Relaxed surfaces of Mg2Ni3O8 (C2/m)

Miller indices refer to the conventional cell with roughly a = 10.0 Å, b = 5.6 Å, c = 4.8 Å, beta = 107.9°. A slab's termination, or an adsorbate's site, needn't be the most stable one. Unless it was free, the lattice is the bulk crystal's, which may come from another functional.

A (100) slab (6 Mg, 9 Ni and 24 O atoms), relaxed in r2SCAN+U:
39
Lattice="4.7418 0 0 0 5.584 0 0 0 27.9326" pbc="T T F"
O 0.278 0 8.107
O 2.299 1.585 8.139
O 2.299 3.999 8.139
O 4.704 2.792 8.241
Mg 3.197 0 8.695
Ni 0.822 1.397 9.16
Ni 3.138 2.792 9.199
Ni 0.822 4.187 9.16
O 1.616 0 10.099
O 3.996 1.436 10.228
O 1.531 2.792 10.198
O 3.996 4.148 10.228
Mg 3.136 0 11.451
Mg 0 2.792 11.792
O 3.887 1.278 12.91
O 1.734 2.792 12.934
O 3.887 4.306 12.91
O 1.586 0 12.988
Ni 0 0 13.966
Ni 2.371 1.431 13.966
Ni 2.371 4.152 13.966
O 3.155 0 14.944
O 0.855 1.278 15.023
O 3.008 2.792 14.998
O 0.855 4.306 15.023
Mg 0 2.792 16.141
Mg 1.606 0 16.481
O 0.745 1.436 17.705
O 3.21 2.792 17.735
O 0.745 4.148 17.705
O 3.126 0 17.834
Ni 1.603 2.792 18.733
Ni 3.92 1.397 18.773
Ni 3.92 4.187 18.773
Mg 1.545 0 19.237
O 0.037 2.792 19.691
O 4.463 0 19.826
O 2.442 1.585 19.794
O 2.442 3.999 19.794

A (201) slab (16 Mg, 24 Ni and 64 O atoms), relaxed in r2SCAN+U:
104
Lattice="8.3463 0 0 3.7359 10.5246 0 0 0 25.7243" pbc="T T F"
O 7.164 2.018 7.409
O 10.424 10.066 7.62
Ni 8.094 0.59 7.66
O 8.623 5.001 7.741
O 9.75 5.793 7.798
O 3.691 1.586 7.917
O 2.569 5.038 7.93
O 5.657 6.861 7.907
Mg 5.564 1.072 8.304
O 4.723 4.164 8.287
O 6.719 9.459 8.278
Ni 3.075 3.218 8.418
Ni 4.14 5.951 8.435
O 1.478 2.287 8.491
Ni 5.101 8.512 8.513
Ni 2.288 0.648 8.551
Mg 7.328 6.281 8.643
O 3.505 7.644 8.56
Mg 8.012 3.176 8.797
O 4.44 10.214 8.874
Mg 10.165 8.641 8.963
O 8.282 7.701 9.562
O 6.961 4.704 9.692
O 8.937 10.117 9.739
O 6.129 2.369 9.763
Ni 5.276 3.994 10.039
Ni 7.32 9.27 10.005
O 3.562 3.29 10.338
O 4.444 5.672 10.29
O 5.656 8.458 10.315
O 2.726 0.335 10.394
O 9.232 5.57 10.881
O 7.332 0.389 11.021
O 8.329 2.952 11.121
O 10.296 8.251 11.101
Mg 4.63 10.195 11.154
Mg 2.747 4.93 11.299
Ni 7.669 4.692 11.404
Ni 8.682 7.284 11.351
Ni 6.694 2.042 11.473
Ni 9.563 9.991 11.469
Mg 3.309 1.797 11.703
O 7.122 6.397 11.736
Mg 5.19 7.021 11.676
O 7.988 8.989 11.74
O 6.027 3.803 11.794
O 5.201 1.111 11.95
O 1.458 1.107 12.511
O 4.219 8.724 12.501
O 2.317 3.495 12.612
O 3.375 6.329 12.569
Ni 8.979 2.728 12.869
Ni 10.908 7.989 12.855
O 9.222 7.222 13.112
O 7.321 1.993 13.224
O 8.165 4.388 13.155
O 10.082 9.61 13.213
O 6.339 9.606 13.775
O 5.513 6.914 13.93
O 3.552 1.728 13.985
Mg 6.35 3.696 14.049
O 4.418 4.32 13.988
Mg 8.231 8.92 14.021
Ni 1.977 0.726 14.255
Ni 3.871 6.025 14.321
Ni 4.846 8.675 14.252
Ni 2.858 3.433 14.373
Mg 8.793 5.787 14.425
Mg 6.91 0.522 14.57
O 1.244 2.466 14.623
O 3.211 7.765 14.604
O 4.208 10.328 14.703
O 2.308 5.147 14.843
O 8.814 10.382 15.33
O 5.884 2.259 15.409
O 7.096 5.045 15.435
O 7.978 7.427 15.386
Ni 4.22 1.447 15.72
Ni 6.264 6.723 15.686
O 2.603 0.6 15.985
O 4.579 6.013 16.032
O 5.411 8.348 15.961
O 3.258 3.016 16.162
O 7.1 0.503 16.85
Mg 1.375 2.076 16.762
Mg 3.528 7.541 16.928
Mg 4.212 4.436 17.081
Ni 6.439 2.205 17.211
O 8.035 3.073 17.164
O 10.062 8.43 17.233
Ni 9.252 10.069 17.173
Ni 7.4 4.766 17.289
Ni 8.465 7.499 17.306
O 4.821 1.258 17.446
O 6.817 6.553 17.437
Mg 5.976 9.645 17.42
O 5.883 3.856 17.817
O 8.971 5.679 17.794
O 7.849 9.131 17.807
O 1.79 4.924 17.926
O 2.917 5.716 17.983
O 1.116 0.651 18.104
Ni 11.793 10.127 18.064
O 4.376 8.699 18.315

A (201) slab (16 Mg, 24 Ni and 64 O atoms), relaxed in r2SCAN+U:
104
Lattice="8.3463 0 0 3.7359 10.5246 0 0 0 25.7243" pbc="T T F"
O 7.164 2.021 7.411
O 10.43 10.071 7.622
Ni 8.096 0.598 7.664
O 8.631 4.998 7.715
O 3.696 1.583 7.922
O 2.569 5.023 7.946
O 5.658 6.863 7.909
O 9.743 5.781 7.979
Mg 5.565 1.071 8.308
O 4.733 4.16 8.281
O 6.718 9.454 8.277
Ni 3.085 3.218 8.428
Ni 4.146 5.95 8.416
Ni 2.287 0.645 8.548
O 1.482 2.291 8.509
O 3.503 7.642 8.536
Ni 5.099 8.507 8.513
Mg 7.332 6.275 8.632
Mg 8.014 3.187 8.794
O 4.441 10.214 8.874
Mg 10.166 8.636 8.959
O 8.276 7.697 9.564
O 6.964 4.708 9.697
O 8.937 10.113 9.737
O 6.133 2.369 9.762
Ni 5.278 3.995 10.036
Ni 7.319 9.267 10.004
O 3.558 3.288 10.325
O 4.447 5.663 10.297
O 5.653 8.455 10.312
O 2.728 0.333 10.394
O 9.23 5.568 10.892
O 7.332 0.388 11.019
O 8.329 2.953 11.123
O 10.295 8.252 11.1
Mg 4.63 10.196 11.154
Mg 2.749 4.932 11.299
Ni 7.668 4.692 11.41
Ni 8.68 7.283 11.353
Ni 6.694 2.042 11.472
Ni 9.562 9.99 11.467
Mg 3.307 1.794 11.701
O 7.122 6.398 11.746
Mg 5.19 7.015 11.674
O 7.987 8.99 11.739
O 6.025 3.801 11.793
O 5.2 1.111 11.945
O 1.458 1.104 12.513
O 4.22 8.724 12.5
O 2.319 3.491 12.609
O 3.373 6.333 12.566
Ni 8.979 2.726 12.87
Ni 10.907 7.991 12.854
O 9.221 7.226 13.116
O 7.32 1.993 13.224
O 8.167 4.384 13.159
O 10.082 9.613 13.211
O 6.34 9.606 13.779
O 5.515 6.916 13.931
O 3.553 1.727 13.986
Mg 6.35 3.702 14.05
O 4.418 4.319 13.979
Mg 8.233 8.923 14.024
Ni 1.978 0.727 14.258
Ni 3.872 6.025 14.315
Ni 4.846 8.675 14.252
Ni 2.86 3.434 14.371
Mg 8.791 5.785 14.426
Mg 6.91 0.521 14.57
O 1.245 2.465 14.624
O 3.211 7.764 14.601
O 4.208 10.329 14.705
O 2.31 5.149 14.832
O 8.812 10.385 15.33
O 5.887 2.262 15.413
O 7.093 5.054 15.427
O 7.982 7.429 15.399
Ni 4.221 1.45 15.72
Ni 6.262 6.722 15.688
O 2.603 0.604 15.988
O 4.576 6.009 16.027
O 5.407 8.348 15.963
O 3.264 3.02 16.16
O 7.099 0.503 16.85
Mg 1.374 2.081 16.765
Mg 3.526 7.531 16.93
Mg 4.208 4.442 17.092
Ni 6.441 2.21 17.211
O 8.037 3.075 17.188
O 10.058 8.426 17.215
Ni 9.253 10.072 17.176
Ni 7.394 4.767 17.309
Ni 8.455 7.499 17.296
O 4.822 1.263 17.448
O 6.807 6.557 17.444
Mg 5.975 9.646 17.416
O 1.797 4.936 17.745
O 5.882 3.854 17.816
O 8.971 5.694 17.778
O 7.844 9.134 17.802
O 2.909 5.719 18.009
O 1.11 0.646 18.103
Ni 11.79 10.119 18.06
O 4.376 8.696 18.313

A (110) slab (6 Mg, 9 Ni and 24 O atoms), relaxed in r2SCAN+U with the first 16 atoms held:
39
Lattice="4.7418 0 0 -1.5431 5.4919 0 0 0 28.4896" pbc="T T F"
O 3.008 3.377 11.713
O 0.681 0.457 11.969
Mg -0.004 2.47 12.248
Ni 2.371 4.956 12.373
O 0.862 4.121 13.047
O 3.132 1.024 13.101
Ni 1.543 0.186 13.596
O 0.681 1.742 14.145
O 3.153 4.839 14.091
Ni 3.914 0.908 14.819
Mg 1.547 3.394 14.945
O 0.862 5.406 15.224
O 3.277 2.487 15.48
O -0.191 0.724 16.521
O 0.681 3.296 16.777
Mg -0.004 5.308 17.057
O 3.789 3.257 7.11
Ni 2.378 2.193 7.544
Mg 3.109 5.068 7.755
O 0.827 1.337 8.009
O 1.455 4.046 8.378
Ni -0.022 2.925 8.723
O 3.141 2.044 9.221
O -0.867 4.429 9.436
Ni 2.334 3.604 10.012
Mg 1.586 0.602 10.139
O 0.843 2.555 10.348
O 1.724 5.169 10.702
Ni 3.918 2.306 17.176
O 2.392 1.482 17.843
O 3.122 3.854 17.854
Ni 1.548 3.031 18.418
O -0.054 2.188 18.93
O 0.699 4.629 18.972
Ni -0.861 3.799 19.592
Mg 3.121 0.84 19.665
O 2.421 2.773 20.036
O -1.386 5.334 20.43
O -0.714 4.499 21.304

A (31-1) slab (8 Mg, 12 Ni and 32 O atoms), relaxed in r2SCAN+U with the first 22 atoms held:
52
Lattice="6.3555 0 0 0.0666 7.3253 0 0 0 24.9162" pbc="T T F"
O 3.977 3.192 10.482
Mg 6.034 2.134 10.692
Ni 2.453 4.234 10.732
Mg 5.227 6.335 10.773
O 0.929 5.276 10.983
O 3.364 5.748 11.322
Ni 1.884 6.857 11.393
O 0.2 0.403 11.615
O 2.861 0.98 11.778
O 5.948 3.254 12.377
O 2.253 3.831 12.539
Ni 0.636 4.703 12.761
O 5.511 5.812 12.833
O 1.591 6.283 13.172
Ni 0 0 13.422
Mg 3.648 5.225 13.382
Mg 2.774 2.1 13.462
O 4.831 1.042 13.673
O 0.911 1.513 14.011
Ni 5.786 2.623 14.083
O 4.169 3.494 14.305
O 0.474 4.071 14.467
O 0.829 5.196 7.195
O 4.039 6.963 7.405
O 6.32 0.276 7.501
Ni 5.618 5.973 7.475
Ni 4.827 1.113 8.032
Mg 2.176 6.455 8.011
O 3.249 2.172 8.248
Mg 1.145 3.561 8.263
O 5.735 2.674 8.472
Ni 4.273 3.778 8.678
O 2.698 4.692 8.933
O 5.322 5.176 9.044
O 1.943 0.185 9.688
O 4.631 0.77 9.824
Ni 2.996 1.64 10.043
O 1.519 2.75 10.14
O 3.538 6.344 15.072
O 6.186 6.909 15.213
Ni 4.527 0.48 15.458
O 3.053 1.598 15.581
O 5.532 2.022 15.866
Mg 1.201 0.899 16.01
Ni 3.975 3.117 16.113
Mg 0.244 5.187 16.19
O 1.316 3.463 16.821
O 4.802 4.592 16.78
Ni 3.34 5.757 16.752
O 1.727 6.462 16.921
O 2.576 3.889 16.951
O 4.382 7.154 17.131
